Relaxed point defects in GaNZn2O2 (Cmc21)

Each is one defect in a periodic cell, named by the atoms that it adds and removes. Nearby atoms may have rearranged, and its site needn't be the most stable one. Unless it was free, the lattice is the bulk crystal's, which may come from another functional.

One interstitial N atom (Ga12N13O24Zn24, charge +1, atomic moments summing to 1.5 μB), loosely relaxed in r2SCAN:
73
Lattice="-9.6125 0 0 -4.8062 -8.3799 0 0 0 10.4173" pbc="T T T"
Zn -8.008 -6.541 0.023
Zn -4.805 -6.545 0.022
Ga -9.635 -3.801 0.012
Ga -3.179 -3.802 0.009
Zn -8.034 -0.975 0.021
Zn -4.769 -0.974 0.019
Zn -1.597 -0.99 0.04
N -9.628 -3.809 1.914
N -6.411 -3.824 1.878
N -3.192 -3.811 1.912
O -11.221 -6.473 2
O -8.01 -6.496 2.021
O -4.819 -6.499 2.019
O -8.047 -0.911 1.973
O -4.774 -0.914 1.972
O -1.606 -0.941 2.011
Zn -6.413 -1.91 2.408
Ga -8.03 -4.647 2.533
Ga -4.79 -4.65 2.527
Zn -12.814 -7.465 2.64
Zn -9.629 -7.466 2.638
Ga -11.216 -4.633 2.599
Zn -9.619 -1.951 2.594
Zn -3.206 -1.954 2.595
Zn -6.417 -7.49 2.658
O -6.406 -1.797 4.404
N -11.211 -4.597 4.516
N -8.001 -4.589 4.465
N -4.804 -4.596 4.458
O -12.825 -7.452 4.609
O -9.596 -7.451 4.607
O -6.406 -7.503 4.631
O -3.206 -1.952 4.618
O -9.601 -1.949 4.616
Ga -6.4 -3.647 4.812
Zn -11.21 -6.461 5.177
Zn -7.983 -6.444 5.174
Zn -4.828 -6.447 5.171
Ga -9.598 -3.792 5.176
Ga -3.211 -3.795 5.177
Zn -8.01 -0.926 5.195
Zn -4.798 -0.925 5.193
Zn -1.597 -0.97 5.25
N -6.373 -3.19 6.704
N -3.223 -3.851 7.106
N -9.602 -3.847 7.105
O -8.023 -6.556 7.204
O -4.799 -6.565 7.201
O -11.219 -6.474 7.209
O -1.604 -0.992 7.222
O -8.066 -0.897 7.179
O -4.754 -0.888 7.177
N -6.416 -4.278 7.381
Zn -12.8 -7.468 7.845
Zn -9.633 -7.463 7.846
Zn -6.416 -7.536 7.842
Ga -11.218 -4.63 7.789
Zn -9.607 -1.984 7.789
Zn -3.221 -1.985 7.781
Ga -8.2 -4.818 7.91
Ga -4.626 -4.828 7.908
Zn -6.409 -1.603 7.881
N -11.213 -4.622 9.706
O -12.804 -7.515 9.81
O -9.624 -7.513 9.811
O -6.409 -7.526 9.817
N -8.044 -4.666 9.779
N -4.772 -4.669 9.777
O -9.611 -1.977 9.803
O -6.404 -1.977 9.803
O -3.197 -1.978 9.799
Zn -11.213 -6.48 10.401
Ga -6.406 -3.841 10.368

One interstitial N atom (Ga12N13O24Zn24, charge +3), loosely relaxed in r2SCAN:
73
Lattice="-9.6125 0 0 -4.8062 -8.3799 0 0 0 10.4173" pbc="T T T"
Zn -4.796 -0.957 0.026
Zn -7.989 -0.948 0.009
N -9.323 -3.805 1.627
N -6.409 -3.785 1.873
N -3.231 -3.793 1.887
O -11.195 -6.454 1.999
O -8.056 -6.461 1.974
O -4.813 -6.449 2.009
O -8.025 -0.926 2.005
O -4.823 -0.936 2.002
O -1.645 -0.873 1.986
N -10.134 -3.292 2.258
Zn -12.815 -7.454 2.597
Zn -6.436 -7.413 2.605
Ga -4.832 -4.607 2.577
Zn -6.416 -1.93 2.596
Zn -3.23 -1.925 2.59
Zn -9.626 -7.504 2.658
Ga -7.684 -4.817 2.725
Ga -11.634 -4.857 2.797
Zn -9.648 -1.29 2.928
N -8.008 -4.607 4.533
N -4.798 -4.591 4.486
O -12.815 -7.48 4.57
O -9.608 -7.492 4.611
O -6.391 -7.483 4.571
N -11.229 -4.624 4.582
O -6.404 -1.934 4.595
O -3.19 -1.935 4.593
O -9.606 -1.907 4.737
Zn -11.201 -6.532 5.249
Zn -8.006 -6.51 5.207
Zn -4.796 -6.455 5.195
Ga -9.608 -3.78 5.22
Ga -6.373 -3.753 5.203
Ga -3.242 -3.739 5.236
Zn -4.797 -0.957 5.255
Zn -7.925 -0.907 5.309
Zn -1.673 -0.904 5.317
N -6.381 -3.796 7.095
N -3.216 -3.793 7.123
O -11.22 -6.499 7.229
O -8.003 -6.502 7.193
O -4.8 -6.468 7.207
N -9.604 -3.817 7.156
O -7.977 -0.902 7.249
O -4.802 -0.934 7.215
O -1.624 -0.904 7.253
Ga -11.261 -4.665 7.725
Ga -7.941 -4.673 7.697
Zn -9.605 -1.874 7.677
Zn -9.607 -7.485 7.847
Ga -4.802 -4.631 7.798
Zn -6.39 -1.946 7.809
Zn -3.216 -1.939 7.816
Zn -12.836 -7.451 7.898
Zn -6.39 -7.443 7.873
N -7.947 -4.632 9.635
N -11.218 -4.614 9.68
N -4.785 -4.599 9.716
O -9.605 -7.494 9.822
O -6.395 -7.471 9.844
Ga -9.576 -3.758 9.767
O -9.598 -1.91 9.769
O -6.403 -1.948 9.828
O -3.187 -1.946 9.835
O -12.803 -7.474 9.869
Zn -8.017 -6.475 10.335
Zn -11.184 -6.468 10.36
Zn -4.796 -6.453 10.386
Ga -6.384 -3.782 10.357
Ga -3.19 -3.779 10.369
Zn -1.597 -0.941 10.406

One interstitial N atom (Ga12N13O24Zn24, charge -1), loosely relaxed in r2SCAN:
73
Lattice="-9.6125 0 0 -4.8062 -8.3799 0 0 0 10.4173" pbc="T T T"
Ga -9.596 -3.739 0.008
Zn -4.776 -0.918 0.043
Zn -8.001 -0.848 0.059
Zn -1.546 -0.765 0.133
O -5.295 -7.109 1.207
N -9.607 -3.784 1.92
N -6.395 -3.805 1.904
N -3.213 -3.823 1.905
O -11.198 -6.45 2.011
O -8.042 -6.455 2.03
O -7.97 -0.914 2.035
O -4.816 -0.917 2.021
O -1.674 -0.979 2.104
N -4.81 -6.547 2.486
Zn -9.627 -7.455 2.629
Ga -4.808 -4.664 2.607
Ga -11.214 -4.604 2.589
Ga -8.003 -4.607 2.58
Zn -6.399 -1.956 2.589
Zn -3.258 -1.991 2.597
Zn -9.609 -1.904 2.567
Zn -12.758 -7.466 2.746
Zn -6.54 -7.517 2.825
N -11.197 -4.565 4.514
N -8 -4.566 4.503
N -4.79 -4.551 4.547
O -9.615 -7.479 4.61
O -9.584 -1.928 4.6
O -6.385 -1.924 4.616
O -3.224 -1.936 4.619
O -12.746 -7.488 4.769
O -6.477 -7.508 4.839
Zn -4.803 -6.458 5.096
Zn -11.172 -6.414 5.209
Zn -8.062 -6.408 5.194
Ga -9.593 -3.758 5.203
Ga -6.396 -3.764 5.194
Ga -3.19 -3.768 5.21
Zn -1.596 -1.021 5.242
Zn -7.989 -0.972 5.264
Zn -4.797 -0.929 5.275
N -9.599 -3.757 7.125
N -6.417 -3.761 7.11
N -3.173 -3.757 7.122
O -11.168 -6.412 7.225
O -8.07 -6.398 7.193
O -4.793 -6.41 7.189
O -1.584 -0.974 7.197
O -8.001 -0.927 7.235
O -4.788 -0.885 7.255
Zn -6.448 -7.456 7.588
Zn -12.785 -7.43 7.724
Ga -4.796 -4.55 7.739
Ga -11.194 -4.575 7.812
Ga -8.007 -4.581 7.81
Zn -6.395 -1.914 7.828
Zn -9.6 -7.422 7.911
Zn -9.605 -1.912 7.864
Zn -3.183 -1.911 7.863
O -6.522 -7.505 9.52
O -12.732 -7.454 9.694
N -11.194 -4.554 9.729
N -7.998 -4.564 9.73
N -4.787 -4.502 9.656
O -6.398 -1.897 9.842
O -9.592 -7.441 9.874
O -9.602 -1.879 9.878
O -3.156 -1.888 9.872
Zn -4.821 -6.432 9.95
Zn -11.208 -6.423 10.401
Zn -7.92 -6.45 10.408
Ga -6.39 -3.753 10.408
Ga -3.187 -3.743 10.411

One interstitial N atom (Ga12N13O24Zn24, charge -3), loosely relaxed in r2SCAN:
73
Lattice="-9.6125 0 0 -4.8062 -8.3799 0 0 0 10.4173" pbc="T T T"
Ga -9.617 -3.793 0.041
Ga -3.195 -3.794 0.048
Zn -1.584 -0.9 0.178
O -8.053 -0.921 1.845
O -4.759 -0.93 1.846
O -7.963 -6.457 1.942
N -6.409 -3.897 1.867
O -4.856 -6.46 1.963
O -11.226 -6.448 1.972
N -9.611 -3.832 1.963
N -3.208 -3.837 1.967
O -1.592 -0.918 2.155
Zn -6.411 -1.945 2.27
Zn -9.6 -7.472 2.437
Zn -12.84 -7.476 2.48
Ga -11.215 -4.659 2.645
Ga -7.997 -4.645 2.6
Ga -4.822 -4.642 2.607
Zn -9.547 -1.941 2.593
Zn -3.252 -1.943 2.577
Zn -6.418 -7.424 2.692
O -6.4 -2.113 4.236
O -12.944 -7.438 4.406
O -9.472 -7.424 4.359
N -8.009 -4.616 4.517
N -4.797 -4.615 4.523
N -11.208 -4.669 4.557
O -3.243 -1.927 4.63
O -6.401 -7.484 4.658
O -9.521 -1.923 4.651
Ga -6.404 -3.761 5.142
Zn -7.808 -0.907 5.142
Zn -4.931 -0.917 5.089
Zn -11.202 -6.716 5.238
Zn -8.021 -6.469 5.188
Zn -4.789 -6.465 5.204
Ga -9.61 -3.802 5.2
Ga -3.19 -3.801 5.202
Zn -1.578 -0.974 5.203
N -6.331 -0.229 6.237
N -9.622 -3.769 7.113
N -3.207 -3.756 7.113
N -6.418 -3.743 7.081
O -8.06 -6.455 7.211
O -4.81 -6.435 7.227
O -1.601 -0.889 7.174
O -11.262 -6.262 7.304
Zn -6.397 -1.756 7.594
Zn -9.786 -7.547 7.68
Zn -12.722 -7.481 7.763
Zn -6.436 -7.435 7.826
Ga -8.017 -4.58 7.774
Ga -4.812 -4.558 7.78
Ga -11.223 -4.527 7.847
Zn -9.721 -1.976 7.879
Zn -3.081 -1.976 7.903
O -8.178 -0.96 8.043
O -4.633 -0.997 8.12
N -8.023 -4.571 9.692
N -4.794 -4.564 9.698
O -6.408 -7.491 9.812
N -11.214 -4.55 9.754
O -12.825 -7.357 9.868
O -9.624 -7.357 9.856
O -9.729 -1.991 9.951
O -6.414 -1.984 9.995
O -3.056 -1.992 9.982
Zn -8.043 -0.925 10.16
Zn -4.765 -0.927 10.169
Zn -8.01 -6.438 10.33
Zn -11.217 -6.416 10.355
Zn -4.823 -6.424 10.357
Ga -6.41 -3.791 10.378

One interstitial N atom (Ga12N13O24Zn24, charge +2, atomic moments summing to 0.7 μB), loosely relaxed in r2SCAN:
73
Lattice="-9.6125 0 0 -4.8062 -8.3799 0 0 0 10.4173" pbc="T T T"
Zn -4.801 -6.551 0.033
Zn -8.001 -6.539 0.011
Ga -9.638 -3.792 0.002
Ga -3.167 -3.792 0.013
Zn -8.044 -0.962 0.038
Zn -4.745 -0.96 0.04
Zn -1.592 -0.983 0.044
N -9.635 -3.809 1.901
N -6.415 -3.818 1.923
N -3.191 -3.805 1.91
O -11.224 -6.475 1.996
O -8.014 -6.498 2.005
O -4.817 -6.498 2.024
O -8.054 -0.906 1.985
O -4.773 -0.912 1.986
O -1.606 -0.939 2.009
Zn -6.416 -1.878 2.402
Ga -8.057 -4.662 2.517
Ga -4.771 -4.658 2.521
Zn -9.632 -7.461 2.637
Ga -11.22 -4.637 2.594
Zn -9.628 -1.954 2.592
Zn -3.199 -1.95 2.599
Zn -12.813 -7.46 2.652
Zn -6.42 -7.491 2.651
O -6.412 -1.814 4.43
N -11.221 -4.601 4.511
N -8.027 -4.6 4.463
N -4.809 -4.593 4.468
O -12.835 -7.453 4.624
O -9.604 -7.456 4.61
O -6.41 -7.5 4.625
Ga -6.423 -3.664 4.644
O -9.604 -1.952 4.615
O -3.208 -1.951 4.622
Zn -11.215 -6.462 5.174
Zn -7.989 -6.458 5.16
Zn -4.837 -6.45 5.164
Ga -9.619 -3.789 5.17
Ga -3.211 -3.789 5.174
Zn -1.598 -0.967 5.241
Zn -8.024 -0.927 5.187
Zn -4.791 -0.927 5.188
N -6.343 -3.224 6.718
N -9.609 -3.846 7.097
N -3.215 -3.849 7.104
O -8.011 -6.553 7.198
O -11.224 -6.488 7.208
O -4.816 -6.545 7.205
O -1.596 -0.994 7.214
O -8.035 -0.936 7.183
O -4.763 -0.917 7.18
N -6.405 -4.232 7.378
Zn -12.812 -7.482 7.83
Zn -9.631 -7.471 7.835
Ga -11.217 -4.643 7.785
Zn -9.615 -1.989 7.796
Zn -3.201 -1.987 7.791
Zn -6.416 -7.553 7.852
Ga -8.259 -4.848 7.915
Ga -4.554 -4.848 7.949
Zn -6.395 -1.523 7.949
N -11.211 -4.624 9.7
O -12.805 -7.514 9.794
O -9.616 -7.51 9.798
O -6.401 -7.519 9.816
N -4.778 -4.66 9.793
N -8.024 -4.649 9.763
O -9.605 -1.97 9.8
O -6.396 -1.975 9.829
O -3.191 -1.973 9.799
Zn -11.211 -6.484 10.398
Ga -6.402 -3.832 10.409

One interstitial N atom (Ga12N13O24Zn24, charge -2, atomic moments summing to 0.8 μB), relaxed in r2SCAN:
73
Lattice="-9.6125 0 0 -4.8062 -8.3799 0 0 0 10.4173" pbc="T T T"
Ga -9.626 -3.782 0.009
Ga -3.207 -3.789 0.034
Zn -1.568 -0.906 0.114
O -4.79 -0.951 1.848
O -7.954 -6.448 1.935
N -6.409 -3.856 1.873
N -9.617 -3.816 1.933
N -3.206 -3.842 1.948
O -11.267 -6.455 1.954
O -4.821 -6.477 2.001
O -8.041 -0.906 1.964
O -1.571 -0.914 2.086
Zn -9.612 -7.455 2.369
Zn -6.413 -1.948 2.41
Zn -3.215 -1.943 2.508
Zn -12.823 -7.466 2.641
Ga -11.213 -4.657 2.628
Ga -8.005 -4.636 2.588
Ga -4.819 -4.636 2.596
Zn -6.423 -7.44 2.677
Zn -9.571 -1.952 2.651
O -9.482 -7.422 4.29
O -6.415 -2.054 4.366
N -11.193 -4.686 4.545
N -8.003 -4.624 4.506
N -4.798 -4.622 4.512
O -12.827 -7.488 4.593
O -6.379 -7.494 4.646
O -3.14 -1.971 4.553
O -9.527 -1.946 4.654
Zn -4.726 -0.952 5.005
Zn -8.018 -6.488 5.165
Zn -4.773 -6.473 5.209
Ga -9.603 -3.801 5.194
Ga -6.406 -3.776 5.154
Ga -3.179 -3.823 5.182
Zn -1.526 -0.975 5.233
Zn -11.096 -6.662 5.273
Zn -7.754 -0.918 5.373
N -5.89 -0.249 6.297
N -9.655 -3.791 7.11
N -3.242 -3.754 7.095
N -6.448 -3.734 7.086
O -8.08 -6.444 7.201
O -4.88 -6.405 7.228
O -1.663 -0.887 7.198
O -11.353 -6.311 7.315
O -8.246 -0.903 7.34
Zn -9.749 -7.5 7.735
Zn -6.416 -1.789 7.66
Zn -12.863 -7.433 7.824
Zn -6.475 -7.429 7.828
Ga -8.044 -4.58 7.772
Ga -11.261 -4.546 7.823
Ga -4.847 -4.547 7.785
Zn -9.729 -1.966 7.841
Zn -3.137 -1.975 7.885
O -4.698 -1.002 8.208
N -11.231 -4.552 9.735
N -8.034 -4.574 9.689
N -4.814 -4.562 9.708
O -6.412 -7.478 9.81
O -12.875 -7.449 9.823
O -9.651 -7.352 9.889
O -6.521 -1.967 9.868
O -9.652 -1.947 9.86
O -3.072 -1.981 9.969
Zn -4.811 -0.937 10.222
Zn -11.273 -6.423 10.34
Zn -8.017 -6.433 10.331
Zn -4.838 -6.422 10.391
Ga -6.437 -3.773 10.377
Zn -8.049 -0.922 10.397

One interstitial Zn atom (Ga12N12O24Zn25, charge +2), loosely relaxed in r2SCAN:
73
Lattice="-9.6125 0 0 -4.8062 -8.3799 0 0 0 10.4173" pbc="T T T"
Zn -11.238 -6.434 0.038
Zn -8.008 -6.433 0.027
Zn -4.776 -6.433 0.035
Ga -3.199 -3.797 0.002
Zn -4.809 -0.963 0.101
Zn -1.58 -0.961 0.097
N -9.625 -3.796 1.867
N -6.397 -3.798 1.864
N -3.205 -3.809 1.914
O -4.814 -6.455 2.046
O -8.011 -0.889 1.956
O -11.211 -6.457 2.051
O -8.016 -6.442 2.059
O -4.81 -0.918 2.082
O -1.599 -0.916 2.076
Ga -8.011 -4.559 2.525
Zn -9.571 -1.945 2.514
Zn -6.455 -1.947 2.512
Zn -12.821 -7.452 2.638
Zn -9.617 -7.441 2.634
Zn -6.41 -7.439 2.624
Ga -11.208 -4.602 2.587
Ga -4.813 -4.601 2.587
Zn -3.203 -1.957 2.567
N -8.009 -4.485 4.443
N -11.205 -4.588 4.507
N -4.809 -4.583 4.506
O -9.514 -1.967 4.548
O -6.501 -1.967 4.547
O -12.812 -7.464 4.621
O -3.194 -1.905 4.643
O -9.536 -7.514 4.695
O -6.468 -7.505 4.68
Zn -8 -6.273 4.964
Zn -4.947 -1.066 5.028
Zn -1.446 -1.049 5.038
Zn -11.208 -6.448 5.186
Zn -4.801 -6.444 5.185
Ga -9.613 -3.777 5.184
Ga -6.402 -3.779 5.184
Ga -3.198 -3.792 5.191
Zn -8.006 -0.911 5.261
Zn -8.019 -8.281 6.288
N -9.617 -3.789 7.099
N -6.408 -3.789 7.099
N -3.205 -3.801 7.103
O -8.015 -6.513 7.223
O -11.232 -6.445 7.201
O -4.8 -6.444 7.2
O -8.014 -0.902 7.225
O -4.745 -0.844 7.168
O -1.673 -0.839 7.162
Ga -11.219 -4.604 7.796
Ga -8.012 -4.598 7.788
Ga -4.805 -4.603 7.795
Zn -9.62 -1.929 7.779
Zn -6.411 -1.93 7.781
Zn -12.824 -7.432 7.854
Zn -3.21 -2.037 7.91
Zn -9.76 -7.38 8.026
Zn -6.275 -7.374 8.022
N -11.217 -4.598 9.707
N -8.008 -4.599 9.698
N -4.796 -4.597 9.706
O -12.814 -7.459 9.821
O -9.623 -1.924 9.782
O -6.383 -1.924 9.785
O -9.617 -7.482 9.93
O -6.4 -7.479 9.928
O -3.196 -1.928 9.864
Ga -9.615 -3.779 10.372
Ga -6.397 -3.78 10.37
Zn -8.003 -0.936 10.399

One interstitial Zn atom (Ga12N12O24Zn25, charge +1, atomic moments summing to 0.7 μB), relaxed in r2SCAN:
73
Lattice="-9.6125 0 0 -4.8062 -8.3799 0 0 0 10.4173" pbc="T T T"
Zn -11.242 -6.432 0.033
Zn -8.008 -6.43 0.019
Zn -4.774 -6.431 0.031
Ga -3.202 -3.795 0.003
Zn -4.811 -0.957 0.085
Zn -1.582 -0.957 0.082
N -9.624 -3.798 1.87
N -6.398 -3.799 1.87
N -3.204 -3.81 1.913
O -11.219 -6.453 2.039
O -4.807 -6.454 2.036
O -8.014 -6.441 2.046
O -8.011 -0.893 1.959
O -4.812 -0.919 2.06
O -1.597 -0.919 2.056
Ga -8.011 -4.567 2.532
Zn -9.577 -1.943 2.52
Zn -6.448 -1.944 2.52
Zn -12.821 -7.453 2.639
Zn -9.621 -7.443 2.619
Zn -6.406 -7.442 2.616
Ga -11.21 -4.604 2.589
Ga -4.811 -4.604 2.587
Zn -3.204 -1.952 2.563
N -11.206 -4.587 4.508
N -4.809 -4.585 4.506
N -8.009 -4.503 4.451
O -12.814 -7.467 4.617
O -6.438 -7.498 4.647
O -9.527 -1.967 4.551
O -6.489 -1.966 4.551
O -3.198 -1.926 4.616
O -9.574 -7.499 4.653
Zn -8.002 -6.308 4.968
Zn -4.934 -1.047 5.054
Zn -1.466 -1.041 5.061
Zn -11.212 -6.45 5.184
Zn -4.801 -6.448 5.183
Ga -9.612 -3.78 5.186
Ga -6.403 -3.78 5.186
Ga -3.2 -3.789 5.188
Zn -8.007 -0.915 5.256
Zn -8.017 -8.279 6.323
N -9.614 -3.791 7.101
N -6.408 -3.79 7.101
N -3.203 -3.802 7.103
O -11.234 -6.44 7.203
O -4.792 -6.44 7.202
O -8.011 -0.906 7.222
O -4.759 -0.853 7.197
O -1.651 -0.851 7.195
O -8.012 -6.5 7.251
Zn -12.821 -7.439 7.848
Ga -11.218 -4.602 7.795
Ga -8.011 -4.597 7.792
Ga -4.804 -4.601 7.792
Zn -9.614 -1.929 7.782
Zn -6.411 -1.928 7.785
Zn -3.206 -2.032 7.908
Zn -9.757 -7.377 8.021
Zn -6.272 -7.374 8.019
N -11.219 -4.593 9.708
N -8.007 -4.59 9.704
N -4.797 -4.593 9.705
O -12.815 -7.459 9.816
O -9.619 -1.927 9.791
O -6.39 -1.926 9.793
O -9.622 -7.472 9.932
O -6.398 -7.472 9.931
O -3.199 -1.93 9.867
Ga -9.617 -3.778 10.375
Ga -6.396 -3.777 10.376
Zn -8.004 -0.933 10.402

One interstitial Ga atom (Ga13N12O24Zn24, charge +3), loosely relaxed in r2SCAN:
73
Lattice="-9.6125 0 0 -4.8062 -8.3799 0 0 0 10.4173" pbc="T T T"
Zn -11.213 -6.363 0.044
Zn -1.588 -0.957 0.034
Zn -8.176 -1.005 0.315
Zn -4.61 -0.995 0.322
O -8.038 -6.476 1.92
O -4.783 -6.474 1.928
N -9.617 -3.779 1.872
N -6.406 -3.799 1.878
N -3.194 -3.782 1.873
O -11.219 -6.442 2.015
O -1.596 -0.921 1.995
O -8.015 -0.901 2.208
O -4.793 -0.897 2.215
Ga -8.026 -4.618 2.514
Ga -4.785 -4.614 2.517
Zn -6.413 -7.446 2.569
Ga -11.211 -4.577 2.582
Zn -9.659 -1.962 2.641
Zn -6.407 -1.972 2.618
Zn -3.147 -1.965 2.634
Zn -12.819 -7.39 2.69
Zn -9.617 -7.381 2.691
N -8.04 -4.605 4.424
N -4.764 -4.607 4.427
O -6.403 -7.491 4.547
N -11.21 -4.545 4.495
O -3.189 -1.92 4.648
O -12.803 -7.436 4.674
O -9.621 -7.427 4.681
O -6.398 -1.955 4.748
O -9.604 -1.919 4.654
Zn -7.959 -6.441 5.112
Zn -4.841 -6.445 5.114
Ga -6.402 -3.942 5.058
Zn -8.048 -0.895 5.124
Zn -4.75 -0.896 5.08
Zn -11.218 -6.38 5.167
Ga -9.597 -3.776 5.179
Ga -3.205 -3.774 5.18
Zn -1.591 -0.923 5.256
Zn -6.397 -2.108 6.937
N -6.404 -3.956 6.992
O -7.927 -6.412 7.145
O -4.885 -6.415 7.144
N -9.588 -3.749 7.099
N -3.225 -3.745 7.101
O -11.223 -6.392 7.213
O -1.595 -0.912 7.232
O -7.82 -0.828 7.38
O -4.988 -0.82 7.39
Zn -9.52 -7.229 7.633
Zn -12.92 -7.244 7.674
Zn -6.41 -7.457 7.839
Ga -8.008 -4.585 7.777
Ga -4.801 -4.589 7.775
Ga -11.213 -4.521 7.779
Zn -9.579 -1.896 7.805
Zn -3.227 -1.893 7.806
Ga -6.389 -0.404 8.825
O -12.601 -7.661 9.692
O -9.793 -7.642 9.697
N -11.209 -4.573 9.689
N -8.005 -4.592 9.688
N -4.796 -4.592 9.686
O -6.407 -7.488 9.808
O -9.596 -1.923 9.807
O -3.198 -1.922 9.809
O -6.392 -1.818 10.021
Zn -8.008 -6.459 10.343
Zn -4.836 -6.443 10.36
Ga -9.608 -3.773 10.383
Ga -6.399 -3.769 10.376
Ga -3.191 -3.772 10.384

One interstitial Ga atom (Ga13N12O24Zn24, charge +1), relaxed in r2SCAN:
73
Lattice="-9.6125 0 0 -4.8062 -8.3799 0 0 0 10.4173" pbc="T T T"
Zn -4.829 -0.934 0.04
O -6.426 -7.528 0.219
Zn -8.061 -6.267 0.184
Zn -1.436 -1.154 0.438
N -9.603 -3.745 1.849
O -11.209 -6.387 1.949
N -6.393 -3.741 1.862
N -3.19 -3.749 1.856
O -7.969 -0.853 1.951
O -4.806 -0.86 1.989
O -4.748 -6.384 2.074
O -8.064 -6.366 2.173
Zn -6.397 -7.368 2.381
O -1.571 -0.931 2.39
Zn -12.769 -7.409 2.615
Zn -9.684 -7.417 2.629
Ga -11.201 -4.546 2.558
Ga -7.998 -4.485 2.59
Ga -4.793 -4.535 2.561
Zn -9.46 -1.941 2.612
Zn -6.4 -1.891 2.583
Zn -3.288 -1.939 2.599
N -11.194 -4.525 4.482
N -7.997 -4.463 4.475
N -4.8 -4.514 4.469
O -12.778 -7.443 4.587
O -9.657 -7.45 4.585
O -9.492 -1.913 4.576
O -6.391 -1.879 4.588
O -3.266 -1.92 4.588
Zn -1.567 -1.001 4.867
O -6.418 -7.411 5.002
Zn -4.723 -6.37 5.036
Zn -8.103 -6.336 4.952
Zn -11.213 -6.382 5.18
Ga -9.596 -3.719 5.208
Ga -6.391 -3.716 5.178
Ga -3.196 -3.747 5.174
Zn -4.812 -0.892 5.242
Zn -7.964 -0.886 5.265
O -1.524 -1.028 6.884
Ga -6.487 -7.466 7.046
O -8.1 -6.318 6.975
O -4.848 -6.452 7.133
N -6.396 -3.761 7.093
N -3.21 -3.797 7.094
N -9.611 -3.748 7.117
O -11.234 -6.423 7.203
O -7.991 -0.868 7.232
O -4.798 -0.874 7.214
Zn -3.165 -1.915 7.632
Ga -8.006 -4.567 7.747
Zn -12.845 -7.402 7.827
Zn -9.607 -7.372 7.76
Ga -11.205 -4.574 7.77
Ga -4.818 -4.6 7.766
Zn -9.606 -1.881 7.764
Zn -6.393 -1.905 7.758
Zn -7.407 -8.184 9.073
N -11.197 -4.555 9.685
N -7.985 -4.56 9.679
N -4.79 -4.575 9.688
O -12.813 -7.425 9.802
O -9.517 -7.445 9.805
O -9.591 -1.895 9.813
O -6.38 -1.903 9.778
O -3.107 -1.82 9.844
Zn -11.197 -6.417 10.35
Zn -4.792 -6.422 10.409
Ga -9.59 -3.752 10.352
Ga -6.385 -3.74 10.368
Ga -3.185 -3.75 10.361
Zn -7.97 -0.897 10.394

One interstitial Ga atom (Ga13N12O24Zn24, charge +2, atomic moments summing to 0.7 μB), loosely relaxed in r2SCAN:
73
Lattice="-9.6125 0 0 -4.8062 -8.3799 0 0 0 10.4173" pbc="T T T"
Zn -7.963 -0.906 0.013
Zn -8.038 -6.268 0.135
Zn -4.851 -0.959 0.091
Zn -1.419 -1.109 0.365
O -11.184 -6.397 1.942
N -9.598 -3.735 1.873
N -6.394 -3.743 1.87
N -3.178 -3.741 1.865
O -4.752 -6.391 2.023
O -7.985 -0.874 1.98
O -4.799 -0.87 2.024
O -8.039 -6.377 2.124
Zn -6.385 -7.362 2.319
O -1.574 -0.897 2.297
Ga -4.789 -4.533 2.537
Zn -12.759 -7.412 2.566
Zn -9.658 -7.417 2.63
Ga -11.193 -4.555 2.553
Ga -7.996 -4.494 2.589
Zn -9.504 -1.927 2.645
Zn -6.406 -1.898 2.592
Zn -3.251 -1.927 2.607
O -12.767 -7.465 4.549
N -11.19 -4.539 4.474
N -8.001 -4.485 4.49
N -4.798 -4.512 4.453
O -9.641 -7.46 4.6
O -9.56 -1.893 4.641
O -6.401 -1.895 4.598
O -3.234 -1.917 4.623
O -6.399 -7.406 5.016
Zn -4.664 -6.364 4.976
Zn -8.124 -6.344 4.972
Zn -1.598 -0.99 5.001
Zn -11.218 -6.394 5.151
Ga -3.186 -3.768 5.165
Ga -9.605 -3.73 5.207
Ga -6.39 -3.727 5.18
Zn -4.823 -0.914 5.227
Zn -7.967 -0.895 5.257
Ga -6.391 -7.318 6.948
O -8.031 -6.393 7.123
O -4.794 -6.425 7.144
N -6.398 -3.772 7.095
N -3.2 -3.821 7.08
N -9.614 -3.743 7.118
O -11.251 -6.406 7.175
O -8.023 -0.871 7.222
O -4.815 -0.878 7.209
O -1.635 -0.804 7.247
Zn -9.698 -7.386 7.732
Zn -3.273 -2 7.66
Zn -12.818 -7.421 7.845
Ga -11.202 -4.575 7.785
Ga -4.811 -4.577 7.784
Ga -8.007 -4.544 7.782
Zn -9.616 -1.882 7.795
Zn -6.43 -1.908 7.767
Zn -7.577 -8.283 8.982
N -11.185 -4.559 9.695
N -4.78 -4.556 9.694
N -7.984 -4.538 9.695
O -9.461 -7.494 9.761
O -12.772 -7.437 9.809
O -9.573 -1.898 9.815
O -6.384 -1.902 9.779
O -3.126 -1.821 9.809
O -6.418 -7.519 10.344
Zn -11.164 -6.424 10.352
Zn -4.755 -6.413 10.367
Ga -9.587 -3.742 10.378
Ga -6.379 -3.734 10.379
Ga -3.172 -3.75 10.373
